Relaxed structures: amorphous SiO2/HfO2 with an oxide layer of 50% P and 50% Sc

Each slab has the added oxide between SiO2 below and HfO2 above. Learned potentials melted, quenched and relaxed it. DFT then relaxed only its middle, for up to 12 steps.

A slab (Hf24O112P4Sc4Si24), relaxed in r2SCAN:
168
Lattice="10.5 0 0 0 10.5 0 0 0 29" pbc="T T F"
O 6.88 1.986 5.187
O 9.453 3.037 5.176
O 0.9 5.006 5.28
O 8.8 5.603 5.401
O 7.811 8.13 5.422
O 8.746 0.333 5.56
O 3.539 5.602 5.578
O 6.226 5.941 5.68
O 4.389 0.881 5.839
Si 8.409 1.913 5.763
Si 9.922 4.499 5.796
O 1.839 7.519 5.791
O 4.967 3.49 5.886
Si 2.026 5.938 6.044
Si 7.684 6.596 6.023
Si 5.539 1.998 6.11
O 10.185 8.838 6.109
O 2.057 10.131 6.091
Si 4.941 5.082 6.196
Si 8.664 9.329 6.17
Si 1.22 8.806 6.533
Si 3.386 0.126 6.881
O 8.416 2.32 7.334
O 10.035 4.465 7.425
O 1.813 5.718 7.645
O 7.998 6.759 7.638
O 3.985 9.291 7.566
O 5.978 1.661 7.655
O 8.048 9.364 7.69
O 4.933 5.23 7.8
O 3.024 1.074 8.124
O 1.68 3.224 8.223
O 1.264 8.725 8.155
Si 0.859 4.606 8.339
O 5.887 7.891 8.349
Si 7.259 2.281 8.449
Si 7.469 8.053 8.49
O 6.775 3.776 8.869
Si 4.512 8.521 8.868
Si 2.812 2.387 9.016
Si 5.285 4.336 9.073
O 4.2 3.155 9.209
O 3.761 7.373 9.735
Si 0.894 8.826 9.708
O 7.84 1.742 9.847
O 0.389 5.042 9.793
O 9.85 9.203 9.916
O 7.815 7.8 10.044
O 4.74 9.716 10.005
O 1.644 10.11 10.33
O 5.191 5.253 10.383
O 2.287 2.057 10.517
O 1.152 7.481 10.521
O 10.215 1.555 10.778
Si 3.977 6.197 10.872
Si 1.208 0.989 11.033
Si 8.801 2.287 11.036
Si 1.044 5.928 10.99
Si 8.762 8.698 10.983
O 2.59 5.41 11.053
O 7.933 10.083 11.254
O 8.853 3.783 11.502
Si 4.898 9.739 11.61
O 5.837 0.595 12.032
O 5.944 8.58 12.053
O 0.175 5.776 12.294
O 4.415 6.621 12.373
O 9.218 8.147 12.395
P 7.287 0.271 12.456
O 8.101 1.621 12.478
O 1.294 0.727 12.625
O 3.632 9.648 12.558
Sc 8.819 5.324 12.773
O 7.148 6.481 12.955
Si 5.781 7.257 12.973
O 7.099 3.967 13.606
O 7.466 10.123 13.786
P 0.856 0.784 14.111
O 10.056 0.012 14.341
Sc 8.969 8.702 14.287
O 0.482 2.264 14.351
Sc 8.682 2.658 14.419
O 9.608 4.412 14.524
Sc 3.639 9.527 14.509
O 5.348 7.674 14.552
O 4.798 3.497 14.762
P 6.214 4.023 14.847
O 2.044 0.311 14.906
O 4.883 0.362 14.963
O 0.2 7.796 14.999
O 7.83 7.661 15.527
O 6.961 2.847 15.643
O 6.296 5.397 15.569
Si 6.361 7.098 15.79
Hf 0.442 3.7 15.919
O 1.595 5.98 16.09
P 1.187 7.48 16.06
O 2.434 8.417 16.058
Hf 4.669 1.824 16.194
O 9.339 2.545 16.378
O 2.289 2.95 16.487
O 5.759 7.474 17.235
O 6.17 0.892 17.466
O 5.406 3.294 17.487
O 3.576 0.68 17.557
O 0.672 7.732 17.551
Hf 7.524 2.464 17.696
O 0.324 4.37 17.858
O 1.116 0.521 17.972
Hf 2.374 9.357 18.149
Hf 2.047 5.721 18.219
Hf 2.348 2.258 18.402
O 3.238 7.287 18.444
O 7.749 4.218 18.468
O 3.214 4.319 18.76
O 9.013 2.07 19.043
O 9.103 9.409 19.103
Hf 5.18 7.7 19.178
Hf 5.19 0.553 19.253
Hf 5.171 3.939 19.324
Hf 10.194 0.531 19.392
Hf 9.514 4.256 19.413
Hf 10.018 7.706 19.425
O 3.877 9.455 19.371
O 8.913 6.136 19.547
O 3.896 2.131 19.637
O 0.972 2.345 19.847
O 6.409 2.281 19.784
O 5.787 5.856 19.75
O 1.001 6.012 19.824
O 1.131 9.214 19.791
O 6.293 9.322 19.787
O 5.086 0.595 21.462
O 10.335 0.592 21.459
O 5.085 4.093 21.463
O 10.334 4.088 21.455
O 5.085 7.593 21.462
O 10.333 7.591 21.455
O 2.366 0.591 21.654
O 7.616 0.597 21.657
O 2.365 4.094 21.65
O 7.614 4.095 21.656
O 2.365 7.592 21.655
O 7.614 7.596 21.662
Hf 1.251 2.342 21.936
Hf 6.5 2.345 21.946
Hf 1.252 5.841 21.937
Hf 6.502 5.845 21.947
Hf 1.252 9.342 21.938
Hf 6.503 9.346 21.945
Hf 3.838 0.592 23.046
Hf 9.089 0.595 23.045
Hf 3.836 4.092 23.046
Hf 9.09 4.092 23.044
Hf 3.839 7.591 23.047
Hf 9.092 7.593 23.046
O 5.136 2.342 23.422
O 10.388 2.343 23.415
O 5.137 5.844 23.421
O 10.388 5.84 23.412
O 5.136 9.342 23.418
O 10.388 9.338 23.414
O 2.693 2.345 23.462
O 7.945 2.346 23.47
O 2.693 5.842 23.467
O 7.947 5.843 23.473
O 2.694 9.343 23.468
O 7.946 9.349 23.472

A slab (Hf24O112P4Sc4Si24), relaxed in r2SCAN:
168
Lattice="10.5 0 0 0 10.5 0 0 0 30" pbc="T T F"
O 8.882 0.385 5.233
O 0.942 1.291 5.326
O 6.196 0.616 5.545
O 3.593 0.827 5.46
O 0.524 9.231 5.455
O 0.556 6.672 5.687
Si 10.387 0.167 5.813
O 7.774 2.646 6.026
O 2.601 3.229 5.968
Si 7.65 1.052 6.078
Si 2.325 1.642 6.069
O 9.667 4.363 6.184
O 2.803 8.039 6.192
Si 1.197 8.036 6.308
Si 4.857 0.524 6.443
O 7.023 5.058 6.449
O 5.389 7.23 6.375
Si 8.195 3.984 6.805
O 4.294 5.002 6.779
Si 0.125 5.529 6.753
Si 5.708 5.776 7.036
Si 4.173 8.086 7.052
O 4.696 9.592 7.145
Si 2.924 4.26 7.183
O 10.269 0.291 7.423
O 1.544 5.079 7.413
O 7.701 0.554 7.63
O 2.305 1.253 7.672
O 4.858 1.587 7.701
O 9.619 6.216 7.847
O 0.794 8.129 7.905
O 8.791 8.791 8.327
Si 8.999 10.402 8.333
O 8.339 3.732 8.401
O 3.883 7.493 8.546
Si 3.509 1.893 8.579
O 3.242 3.494 8.588
O 5.988 5.991 8.624
Si 9.894 7.629 8.584
Si 4.911 6.737 9.563
O 9.205 0.312 9.895
Si 8.506 4.174 9.957
O 3.493 1.306 10.06
O 7.841 5.615 10.211
O 10.033 7.453 10.152
O 4.067 5.675 10.394
O 10.044 4.402 10.47
O 5.877 7.433 10.669
O 7.829 3.017 10.878
Si 6.983 6.404 11.326
O 1.922 4.931 11.351
Si 8.858 10.497 11.47
Si 3.499 1.769 11.613
Si 3.494 4.804 11.573
O 4.09 3.31 11.654
Si 9.597 7.641 11.694
O 7.295 10.208 11.7
Si 0.366 4.955 11.755
O 9.781 9.232 12.015
O 8.053 7.33 12.103
O 1.98 1.94 12.18
O 6.256 5.249 12.187
O 9.161 1.357 12.369
Si 8.057 2.562 12.434
O 10.47 6.425 12.357
O 4.309 0.72 12.479
O 0.293 3.861 12.942
Sc 6.019 0.086 13.096
O 3.812 5.439 13.108
O 6.668 2.139 13.242
O 8.332 3.93 13.303
Si 1.326 2.734 13.412
Hf 6.552 4.395 13.918
O 2.533 3.644 14.225
O 5.967 8.992 14.397
P 3.112 5.073 14.451
O 0.83 1.851 14.609
O 6.452 6.227 14.566
O 2.103 6.139 14.799
Si 6.476 7.701 15.163
O 8.13 7.845 15.43
O 4.213 4.873 15.515
O 9.684 5.544 15.882
O 7.522 3.966 15.988
O 3.155 0.967 16.247
O 2.736 8.915 16.215
O 10.431 8.228 16.325
Sc 1.192 2.455 16.398
P 8.964 4.347 16.442
O 9.812 3.114 16.5
Sc 1.011 6.352 16.518
P 8.974 8.507 16.525
O 5.803 7.482 16.699
O 8.418 9.915 16.733
P 2.256 10.283 16.675
O 0.863 0.317 16.76
O 1.809 4.531 16.881
O 5.083 2.952 17.3
O 5.255 10.148 17.424
Hf 3.727 4.521 17.628
O 3.055 6.615 17.912
O 8.574 7.832 17.91
Hf 4.255 8.393 17.855
O 8.55 4.745 17.96
Hf 4.24 1.311 18.119
O 8.315 1.526 18.163
O 2.66 2.707 18.2
O 2.754 10.098 18.244
Hf 6.946 3.148 18.265
Hf 7.101 10.296 18.322
O 5.858 5.034 18.402
Hf 6.935 6.673 18.485
O 0.293 6.405 18.819
O 6.065 8.33 19.038
O 6.059 1.431 19.053
O 0.022 2.996 19.231
O 0.039 9.95 19.257
Hf 9.63 1.186 19.72
O 3.518 4.694 19.762
Hf 9.713 4.781 19.78
Sc 9.767 8.145 19.772
Hf 2.174 6.479 19.878
O 3.605 8.293 19.852
O 3.583 1.218 20.059
Hf 1.986 2.997 20.108
O 7.928 3.365 20.081
O 8.206 6.455 20.072
O 8.077 10.062 20.067
Hf 1.955 9.958 20.167
O 1.086 1.238 20.629
O 1.115 4.82 20.595
O 1.151 8.121 20.565
O 5.622 6.504 21.192
O 5.561 3.039 21.312
O 5.581 10.022 21.324
O 9.024 1.338 21.691
O 9.091 4.788 21.741
O 9.041 8.276 21.725
Hf 4.657 1.278 21.834
Hf 4.618 4.777 21.795
O 3.15 6.501 21.797
Hf 4.643 8.264 21.785
O 3.121 3.068 21.852
O 3.117 9.949 21.872
Hf 7.54 3.028 22.105
Hf 7.54 6.531 22.104
Hf 7.54 10.029 22.108
O 6.65 1.278 22.73
O 6.652 4.779 22.723
O 6.649 8.279 22.731
O 0.625 3.019 22.761
O 0.624 6.524 22.764
O 0.624 10.023 22.773
Hf 10.062 1.277 23.477
Hf 10.064 4.777 23.465
Hf 10.062 8.277 23.473
O 3.704 4.779 23.649
O 3.702 1.275 23.651
Hf 2.376 3.024 23.698
Hf 2.377 6.525 23.7
O 3.706 8.277 23.661
Hf 2.377 10.023 23.703
O 8.848 3.026 23.824
O 8.846 6.521 23.82
O 8.845 10.023 23.83
O 1.337 1.277 24.546
O 1.337 4.772 24.537
O 1.335 8.271 24.545

A slab (Hf24O112P4Sc4Si24), relaxed in r2SCAN:
168
Lattice="10.5 0 0 0 10.5 0 0 0 30" pbc="T T F"
O 8.595 2.858 5.388
O 0.786 3.398 5.564
O 10.207 0.818 5.653
O 5.875 2.416 5.71
O 2.65 5.409 5.727
O 3.262 2.797 5.863
O 3.583 8.041 5.937
O 1.741 9.798 5.929
Si 10.053 2.413 5.991
O 4.184 0.282 6.149
Si 7.246 3.088 6.29
Si 2.167 3.931 6.268
O 9.866 8.601 6.347
Si 4.482 1.883 6.394
O 5.073 6.066 6.501
Si 3.532 6.531 6.541
O 7.477 7.368 6.538
Si 3.209 9.513 6.524
Si 0.245 10.005 6.463
O 7.181 4.684 6.572
Si 6.567 6.095 7.075
Si 8.673 8.107 7.371
O 10.048 2.59 7.601
O 7.49 2.323 7.699
O 2.063 4.099 7.902
O 4.572 2.184 7.983
O 2.935 6.519 8.061
O 3.147 9.309 8.127
O 0.291 10.341 8.053
O 8.343 9.506 8.165
Si 8.811 2.454 8.621
O 8.938 7.068 8.64
O 6.499 6.269 8.696
Si 2.335 5.307 8.973
Si 9.527 10.202 9.063
Si 4.794 1.644 9.482
O 9.031 3.841 9.541
O 0.774 5.402 9.451
O 9.039 1.148 9.558
Si 3.774 9.236 9.565
O 4.703 10.475 9.736
Si 7.683 6.673 9.852
O 6.257 1.956 10.044
O 10.164 9.106 10.089
O 3.604 2.221 10.391
Si 10.081 4.828 10.402
O 3.089 5.586 10.38
O 7.295 8.171 10.5
O 3.535 8.161 10.661
O 9.362 6.409 10.788
O 7.059 5.507 10.92
Si 10.165 7.867 11.181
Si 2.725 6.823 11.394
O 1.221 7.431 11.428
O 7.442 0.223 11.611
Si 6.606 1.638 11.632
O -0.001 4.242 11.794
Si 7.684 9.096 11.804
Si 3.714 2.174 12.041
O 7.188 3.066 12.136
O 9.189 8.597 12.249
Si 7.039 4.702 12.331
O 5.155 1.462 12.352
O 3.64 3.714 12.489
O 2.52 1.323 12.632
O 3.336 6.339 12.801
O 6.726 8.658 13.022
O 5.662 5.148 13.251
O 8.148 5.196 13.338
Si 4.036 4.962 13.406
Sc 10.121 4.676 13.786
O 0.14 6.468 13.963
Si 2.119 1.032 14.214
O 0.566 1.218 14.417
O 8.093 10.262 14.431
P 7.212 9.034 14.502
O 2.712 10.109 14.597
O 1.218 4.023 14.86
O 3.622 4.649 14.964
O 8.006 7.786 14.96
O 2.957 2.237 15.075
Sc 6.986 5.814 15.155
O 5.913 9.232 15.209
O 0.064 9.124 15.416
Sc 9.659 0.461 15.56
P 2.483 3.646 15.556
Sc 10.01 7.242 15.583
O 9.101 2.593 15.696
O 6.899 3.869 15.667
O 8.978 5.132 15.851
Hf 2.025 9.002 16.126
P 8.303 3.737 16.281
O 6.258 6.694 16.642
O 3.707 8.151 16.599
O 1.087 7.194 16.941
O 2.401 3.696 17.073
Hf 5.537 8.429 17.106
O 1.796 10.387 17.427
O 6.806 10.256 17.488
O 9.277 0.053 17.569
O 8.187 3.698 17.801
P 7.984 0.001 18.39
O 5.345 1.905 18.885
O 0.124 5.117 18.943
Hf 1.258 6.918 18.92
O 5.613 4.883 18.989
O 5.295 8.562 19.009
Hf 1.598 3.653 19.102
O 10.49 8.555 19.069
O 8.022 1.337 19.248
O 0.622 1.8 19.155
Hf 6.69 3.275 19.197
Hf 1.302 10.2 19.301
O 2.665 5.521 19.411
O 8.006 9.444 19.509
O 2.456 8.375 19.628
O 2.958 0.207 20.291
O 3.086 3.207 20.282
O 8.229 6.723 20.395
Hf 4.382 1.595 20.548
Hf 9.626 1.869 20.54
O 8.296 3.502 20.532
Hf 4.369 5.087 20.45
Hf 4.248 8.793 20.545
Hf 9.417 5.195 20.608
Hf 9.253 8.383 20.617
O 0.331 3.499 21.026
O 0.268 6.851 21.025
O 10.408 10.442 20.965
O 5.569 3.368 21.081
O 4.973 6.908 21.087
O 5.43 10.413 21.127
O 4.262 1.662 22.706
O 9.513 1.668 22.701
O 4.259 5.165 22.704
O 9.507 5.167 22.702
O 4.261 8.665 22.707
O 9.51 8.659 22.704
O 1.538 1.66 22.902
O 6.79 1.662 22.893
O 1.536 5.162 22.907
O 6.786 5.162 22.894
O 1.538 8.656 22.905
O 6.788 8.662 22.895
Hf 0.423 3.411 23.188
Hf 5.672 3.411 23.185
Hf 0.422 6.909 23.194
Hf 5.672 6.912 23.184
Hf 0.425 10.409 23.187
Hf 5.671 10.412 23.188
Hf 3.009 1.659 24.292
Hf 8.259 1.662 24.284
Hf 3.01 5.16 24.293
Hf 8.256 5.161 24.285
Hf 3.009 8.658 24.294
Hf 8.257 8.661 24.286
O 1.861 3.41 24.718
O 4.302 3.411 24.658
O 7.109 3.412 24.711
O 9.55 3.414 24.657
O 1.863 6.909 24.725
O 4.305 6.912 24.661
O 7.11 6.912 24.71
O 9.551 6.911 24.666
O 1.861 10.408 24.717
O 4.303 10.414 24.664
O 7.11 10.412 24.712
O 9.551 10.415 24.654

A slab (Hf24O112P4Sc4Si24), relaxed in r2SCAN:
168
Lattice="10.5 0 0 0 10.5 0 0 0 30" pbc="T T F"
O 8.186 3.61 5.443
O 2.804 2.815 5.462
O 5.684 2.677 5.609
O 4.209 0.537 5.673
O 9.304 6.249 5.7
O 7.726 0.898 5.827
O 0.268 4.088 5.783
O 0.856 7.983 5.885
Si 4.201 2.12 6.035
Si 7.235 2.443 6.118
Si 9.264 4.665 6.117
O 8.827 8.846 6.126
O 6.186 9.282 6.106
O 3.549 8.567 6.193
Si 1.425 3.113 6.354
Si 9.853 7.605 6.436
Si 4.667 9.713 6.494
Si 7.643 9.903 6.519
O 0.707 1.694 6.747
Si 2.077 8.446 6.868
O 1.689 9.894 7.473
O 4.124 2.274 7.641
O 7.365 2.613 7.74
O 1.978 3.761 7.739
O 8.797 4.752 7.671
Si 0.971 0.713 8.03
O 2.145 7.383 8.101
O 10.065 7.369 8.062
O 4.688 10.034 8.082
O 7.71 10.076 8.129
Si 2.926 2.761 8.608
Si 7.881 3.848 8.658
O 10.11 0.345 8.793
O 1.993 1.491 9.038
Si 0.854 7.152 9.066
O 6.585 4.601 9.262
Si 8.696 10.313 9.383
Si 4.783 10.102 9.674
O 3.58 3.594 9.782
O 0.958 5.721 9.842
O 8.847 3.47 9.896
O 4.9 1.132 10.243
O 8.617 8.887 10.166
O 0.747 8.251 10.257
O 6.078 9.365 10.279
O 6.83 6.929 10.351
O 3.487 9.442 10.386
O 8.172 0.865 10.496
Si 6.443 5.415 10.656
Si 7.223 8.396 10.83
O 4.933 5.307 11.227
Si 3.834 4.107 11.271
Si 1.072 5.354 11.435
Si 8.837 3.887 11.465
O 7.546 4.85 11.711
O 2.388 4.511 11.834
Si 4.91 1.416 11.854
O 10.232 4.569 11.873
Si 0.739 8.18 11.887
Si 3.411 9.43 12.026
Si 7.974 1.167 12.081
O 4.472 2.931 12.165
O 1.213 6.692 12.306
O 6.396 1.18 12.44
O 8.647 2.593 12.386
O 1.86 9.201 12.44
O 9.78 8.346 12.518
O 7.332 8.431 12.476
O 3.859 0.414 12.56
O 4.487 8.382 12.581
O 8.709 0.139 13.063
Si 8.677 9.08 13.5
Sc 5.767 7.974 13.951
O 7.558 8.931 14.787
O 10.063 9.113 14.787
O 6.372 6.272 14.906
O 0.514 1.288 14.953
O 3.905 7.611 15.011
O 9.908 6.641 15.068
O 9.272 3.113 15.293
O 2.607 9.769 15.293
P 10.409 7.93 15.672
P 9.85 1.812 15.8
P 2.932 8.38 15.835
O 1.465 7.685 15.909
Sc 9.429 4.956 16.026
O 8.732 0.817 16.129
P 6.447 6.186 16.42
Hf 1.849 0.715 16.482
Sc 7.837 9.629 16.72
O 7.761 5.574 16.902
O 5.312 5.337 17.012
O 6.364 7.639 17.043
O 3.522 1.404 17.071
O 9.754 8.232 17.058
O 0.142 2.038 17.166
O 3.413 8.466 17.273
O 0.158 4.941 17.45
O 6.176 10.187 17.702
O 0.902 10.215 17.904
Sc 4.942 1.395 18.447
Hf 5.091 8.58 18.502
O 6.227 3.05 18.742
O 8.777 10.123 18.81
O 3.694 3.289 18.902
Hf 5.077 4.72 18.924
O 8.935 3.068 18.984
Hf 10.165 1.285 19.101
O 4.321 6.695 19.121
Hf 10.344 8.653 19.123
O 4.061 10.161 19.187
Hf 10.298 4.662 19.314
O 9.48 6.69 19.265
O 0.862 2.758 19.737
O 1.62 8.074 19.765
O 6.651 8.327 19.964
O 6.653 5.127 20.157
Hf 7.506 3.031 20.342
O 1.503 5.169 20.256
O 0.624 10.406 20.293
O 6.408 1.196 20.391
Hf 2.599 3.275 20.521
Hf 2.869 6.67 20.506
Hf 7.933 6.678 20.527
Hf 2.587 10.037 20.537
Hf 7.602 10.154 20.525
O 8.926 1.353 20.912
O 3.349 1.415 20.984
O 9.009 4.849 21.017
O 3.939 4.864 20.993
O 9.079 8.507 20.981
O 3.765 8.432 21.105
O 2.566 3.146 22.641
O 7.817 3.154 22.644
O 2.571 6.652 22.64
O 7.819 6.651 22.646
O 2.569 10.157 22.645
O 7.82 10.151 22.645
O 5.095 3.149 22.838
O 10.344 3.152 22.84
O 10.347 6.65 22.834
O 5.097 6.652 22.842
O 5.099 10.152 22.835
O 10.346 10.151 22.842
Hf 3.98 1.4 23.128
Hf 9.232 1.401 23.128
Hf 3.984 4.9 23.124
Hf 9.231 4.901 23.129
Hf 3.985 8.402 23.126
Hf 9.233 8.4 23.129
Hf 1.318 3.15 24.228
Hf 6.565 3.15 24.228
Hf 1.319 6.649 24.224
Hf 6.569 6.65 24.232
Hf 1.319 10.151 24.23
Hf 6.568 10.151 24.228
O 2.611 1.402 24.604
O 7.86 1.403 24.599
O 2.613 4.9 24.594
O 7.862 4.902 24.604
O 2.613 8.402 24.596
O 7.863 8.401 24.602
O 0.17 1.401 24.656
O 5.419 1.4 24.655
O 0.172 4.903 24.654
O 5.42 4.901 24.653
O 0.172 8.398 24.655
O 5.421 8.404 24.656

A slab (Hf24O112P4Sc4Si24), relaxed in r2SCAN:
168
Lattice="10.5 0 0 0 10.5 0 0 0 29" pbc="T T F"
O 7.322 1.73 5.028
O 6.641 9.567 5.108
O 9.236 10.458 5.137
O 7.77 4.581 5.346
O 7.495 7.1 5.294
O 0.609 8.67 5.253
O 1.306 0.767 5.497
Si 7.697 0.242 5.58
O 10.034 6.24 5.559
O 4.83 7.526 5.696
O 2.22 6.694 5.753
Si 6.352 8.117 5.84
Si 0.179 10.134 5.791
Si 7.357 3.101 5.934
Si 8.454 5.959 5.936
O 3.028 2.708 5.967
O 4.219 4.967 6.056
Si 0.727 7.261 6.054
Si 3.73 6.478 6.32
O 5.844 3.1 6.552
Si 1.938 1.7 6.669
Si 4.263 3.494 6.723
O 8.655 2.882 6.863
O 7.672 0.173 7.214
O 6.643 8.289 7.423
O 0.143 10.117 7.421
O 0.671 2.4 7.469
O 8.443 6.073 7.569
O 0.541 7.594 7.654
O 2.887 0.908 7.755
O 3.634 6.554 7.918
Si 9.725 2.888 8.051
Si 7.491 9.409 8.223
O 3.903 3.24 8.315
Si 0.024 8.908 8.502
O 10.012 4.357 8.685
O 8.907 8.834 8.763
Si 8.586 5.136 8.881
Si 3.33 1.886 9.004
O 9.179 1.999 9.342
O 7.531 3.922 9.36
Si 4.292 6.88 9.406
O 6.516 9.776 9.431
O 4.448 1.04 9.749
O 5.922 6.938 9.705
O 0.796 9.31 9.842
O 3.75 8.345 9.892
O 2.164 2.366 10.002
O 8.43 6.19 10.028
Si 7.947 2.591 10.242
Si 5.732 0.315 10.354
O 6.811 1.504 10.531
O 3.736 5.762 10.46
Si 7.15 6.805 10.79
Si 3.851 8.88 11.438
Si 0.921 9.897 11.365
Si 1.567 2.378 11.518
O 7.937 8.089 11.469
O 0.661 0.993 11.569
O 5.103 9.932 11.586
O 8.335 2.997 11.816
O 0.675 3.778 11.755
O 2.446 9.579 11.833
O 10.062 6.423 11.887
O 6.705 5.89 12.018
Si 3.573 6.008 12.067
O 10.323 9.074 12.227
Si 9.305 7.813 12.326
Si 0.577 5.274 12.415
O 2.006 5.979 12.416
O 4.106 7.548 12.36
O 2.761 2.307 12.575
O 6.089 2.596 12.888
O 4.287 4.929 13.03
P 7.591 2.616 13.164
Sc 6.178 5.221 13.701
O 8.194 1.361 13.762
Sc 4.215 2.643 13.806
O 8.85 7.7 13.882
O 0.053 5.155 13.967
O 7.778 3.802 14.152
O 4.847 1.003 15.064
O 5.293 3.953 15.157
O 2.918 3.194 15.326
P 0.42 5.148 15.461
O 6.305 8.291 15.542
Sc 9.046 0.836 15.572
O 7.154 5.79 15.584
O 4.342 6.716 15.648
O 1.791 5.747 15.708
Hf 8.182 7.551 15.67
O 0.376 1.126 15.767
O 0.274 3.723 15.924
O 4.106 9.244 15.963
O 9.799 6.011 16.18
P 4.989 7.958 16.248
P 4.353 0.305 16.305
Hf 6.915 3.978 16.331
Hf 3.639 4.791 16.293
O 8.733 9.431 16.335
Hf 1.677 2.296 16.629
O 2.972 0.742 16.716
O 8.124 2.344 16.668
O 5.311 0.439 17.509
O 5.269 4.194 17.607
O 5.083 7.804 17.744
O 2.531 4.089 17.771
O 7.872 7.372 17.983
O 10.426 7.722 18.114
O 9.703 0.656 18.272
O 7.734 4.486 18.347
Hf 9.31 5.957 18.312
O 10.297 4.146 18.364
Hf 8.923 9.213 18.363
Hf 8.908 2.558 18.591
O 1.699 2.025 18.727
O 7.224 9.649 19.284
O 2.018 9.455 19.421
Hf 5.791 0.604 19.544
O 7.209 2.203 19.497
Hf 5.918 4.046 19.521
Hf 1.407 4.052 19.498
O 2.051 5.937 19.602
Sc 5.952 7.844 19.55
Hf 0.827 0.502 19.666
Hf 1.152 7.694 19.709
O 4.753 2.43 20.043
O 5.295 5.885 20.019
O 9.928 6.127 20.137
O 10.034 9.338 20.123
O 4.823 9.437 20.12
O 10.175 2.379 20.187
O 0.813 0.659 21.742
O 6.062 0.659 21.732
O 0.812 4.157 21.739
O 6.06 4.162 21.732
O 0.814 7.663 21.738
O 6.062 7.659 21.73
O 3.535 0.663 21.925
O 8.787 0.66 21.932
O 3.531 4.16 21.924
O 8.786 4.162 21.932
O 3.536 7.661 21.932
O 8.784 7.663 21.926
Hf 4.651 2.412 22.211
Hf 9.903 2.411 22.224
Hf 4.648 5.91 22.213
Hf 9.899 5.913 22.217
Hf 4.651 9.412 22.211
Hf 9.903 9.411 22.223
Hf 2.069 0.66 23.323
Hf 7.315 0.659 23.318
Hf 2.065 4.159 23.322
Hf 7.312 4.16 23.318
Hf 2.065 7.66 23.322
Hf 7.312 7.66 23.317
O 0.77 2.412 23.699
O 3.214 2.411 23.741
O 6.019 2.413 23.685
O 8.46 2.41 23.744
O 0.767 5.915 23.69
O 3.209 5.907 23.742
O 6.015 5.911 23.689
O 8.457 5.913 23.741
O 0.773 9.409 23.697
O 3.215 9.414 23.741
O 6.019 9.412 23.686
O 8.461 9.408 23.745
